Relaxed structures: Amm2 BaTiO3(100) on P4/nmm LaCuOS(001)

1 cell of BaTiO3(100) on 1 of LaCuOS(001), with [01-1] along [100]; the film is strained by −1.1% and −1.4% in the plane and +1.1% along its normal. The learned potential PET-MAD placed the film on the substrate, for up to three pairs of terminations. DFT then relaxed up to 6 Å on each side of the interface, with the rest of the substrate held and the rest of the film rigid, and the same atoms of each slab alone.

The interface (5 Ba, 6 Cu, 6 La, 21 O, 6 S and 5 Ti atoms), relaxed in r2SCAN+rVV10:
49
Lattice="3.9645 0 0 0 3.9645 0 0 0 57.6" pbc="T T F"
Cu 3.958 3.955 6.521
S 0.002 1.972 7.306
La 1.985 0.001 9.058
O 0.003 0 10.297
O 1.984 1.983 10.315
La 0.002 1.982 11.576
S 1.982 0 13.169
Cu 0 0 14.517
Cu 1.982 1.982 14.517
S 0 1.982 15.865
La 1.982 0 17.483
O 0 0 18.749
O 1.982 1.982 18.749
La 0 1.982 20.015
S 1.982 0 21.633
Cu 0 0 22.981
Cu 1.982 1.982 22.981
S 0 1.982 24.329
La 1.982 3.964 25.934
O 1.981 1.981 27.21
O 3.963 3.963 27.191
La 3.962 1.981 28.463
S 1.976 3.96 30.166
Cu 1.979 1.978 31.162
Ba 3.957 0 33.074
O 1.992 1.965 33.114
O 0.016 1.967 35.038
Ti 1.955 2.004 35.05
O 1.988 3.939 35.054
Ba 3.953 0.01 37.067
O 1.991 1.963 37.068
O 0.023 1.931 39.064
Ti 1.948 2.055 39.061
O 1.972 3.904 39.064
Ba 3.952 0.019 41.07
O 1.992 1.957 41.072
O 0.023 1.931 43.078
Ti 1.948 2.055 43.075
O 1.972 3.904 43.078
Ba 3.952 0.019 45.084
O 1.992 1.957 45.086
O 0.049 1.947 47.081
Ti 1.913 2.048 47.062
O 2.009 3.905 47.079
O 2.003 1.955 49.082
Ba 3.947 0.012 49.153
Ti 1.907 2.049 50.972
O 0.099 1.919 51.098
O 2.042 3.864 51.097

The strained slab of Amm2 BaTiO3(100) alone (5 Ba, 15 O and 5 Ti atoms), relaxed in r2SCAN+rVV10:
25
Lattice="3.9645 0 0 0 3.9645 0 0 0 32" pbc="T T F"
O 1.982 1.969 7.002
Ba 3.962 3.963 7.04
O 0 1.972 8.925
Ti 1.979 1.984 8.911
O 1.979 3.951 8.926
Ba 3.956 0.006 10.977
O 1.988 1.964 10.963
O 0.023 1.93 12.958
Ti 1.948 2.054 12.955
O 1.972 3.903 12.958
Ba 3.951 0.018 14.964
O 1.991 1.956 14.966
O 0.023 1.93 16.972
Ti 1.948 2.054 16.969
O 1.972 3.903 16.972
Ba 3.951 0.018 18.978
O 1.991 1.956 18.98
O 0.049 1.946 20.975
Ti 1.913 2.047 20.956
O 2.009 3.904 20.973
Ba 3.947 0.011 23.047
O 2.003 1.954 22.976
Ti 1.906 2.048 24.866
O 0.098 1.918 24.992
O 2.042 3.863 24.991

The interface (5 Ba, 6 Cu, 6 La, 21 O, 6 S and 5 Ti atoms), relaxed in r2SCAN+rVV10:
49
Lattice="3.9645 0 0 0 3.9645 0 0 0 57.6" pbc="T T F"
Cu 3.958 3.955 6.603
S 0.002 1.972 7.388
La 1.985 0.001 9.14
O 0.003 0 10.378
O 1.984 1.983 10.397
La 0.002 1.982 11.658
S 1.982 0 13.251
Cu 0 0 14.598
Cu 1.982 1.982 14.598
S 0 1.982 15.946
La 1.982 0 17.564
O 0 0 18.831
O 1.982 1.982 18.831
La 0 1.982 20.096
S 1.982 0 21.715
Cu 0 0 23.063
Cu 1.982 1.982 23.063
S 0 1.982 24.41
La 1.981 0.002 26.026
O 3.963 0.002 27.28
O 1.982 1.984 27.306
La 3.963 1.985 28.558
S 1.973 0.002 30.234
Cu 1.995 1.984 31.216
Ti 1.712 0.003 33.111
O 3.9 0.003 33.068
O 1.879 1.984 33.125
Ba 3.786 1.993 35.036
O 1.848 3.961 35.06
Ti 1.763 0.057 37.067
O 1.845 1.95 37.062
O 3.851 3.953 37.061
Ba 3.796 2.011 39.059
O 1.836 3.949 39.06
Ti 1.792 0.083 41.063
O 1.816 1.932 41.066
O 3.832 3.923 41.066
Ba 3.796 2.011 43.072
O 1.836 3.949 43.074
Ti 1.792 0.083 45.076
O 1.816 1.932 45.079
O 3.832 3.923 45.079
Ba 3.797 2.001 47.058
O 1.834 3.954 47.064
Ti 1.802 0.023 49.122
O 1.83 1.971 49.111
O 3.819 3.958 49.111
Ba 3.799 1.989 50.994
O 1.831 3.957 51.028

The strained slab of Amm2 BaTiO3(100) alone (5 Ba, 15 O and 5 Ti atoms), relaxed in r2SCAN+rVV10:
25
Lattice="3.9645 0 0 0 3.9645 0 0 0 32" pbc="T T F"
O 1.877 1.897 7.019
O 3.896 3.916 7.018
Ti 1.748 0.08 7.133
Ba 3.788 2.005 8.942
O 1.84 3.952 9.018
Ti 1.756 0.075 11.041
O 1.841 1.944 11.028
O 3.847 3.951 11.027
Ba 3.79 2.016 13.021
O 1.829 3.953 13.022
Ti 1.786 0.087 15.025
O 1.81 1.936 15.028
O 3.825 3.927 15.028
Ba 3.79 2.016 17.034
O 1.829 3.953 17.036
Ti 1.786 0.087 19.039
O 1.81 1.936 19.042
O 3.825 3.927 19.042
Ba 3.79 2.006 21.02
O 1.828 3.958 21.027
Ti 1.796 0.027 23.085
O 1.824 1.975 23.073
O 3.812 3.962 23.073
Ba 3.793 1.994 24.956
O 1.824 3.962 24.991
